Relaxed surfaces of SnTe (Pnma)

Miller indices refer to the conventional cell with roughly a = 12.4 Å, b = 4.4 Å, c = 4.8 Å. A slab's termination, or an adsorbate's site, needn't be the most stable one. Unless it was free, the lattice is the bulk crystal's, which may come from another functional.

A (100) slab (4 Sn and 4 Te atoms), relaxed in r2SCAN:
8
Lattice="4.4312 0 0 0 4.8912 0 0 0 23.676" pbc="T T F"
Sn 1.108 0.476 7.211
Te 3.323 2.489 7.329
Te 1.108 0.044 10.087
Sn 3.323 2.933 10.23
Sn 1.108 1.959 13.446
Te 3.323 4.847 13.589
Te 1.108 2.402 16.347
Sn 3.323 4.415 16.465
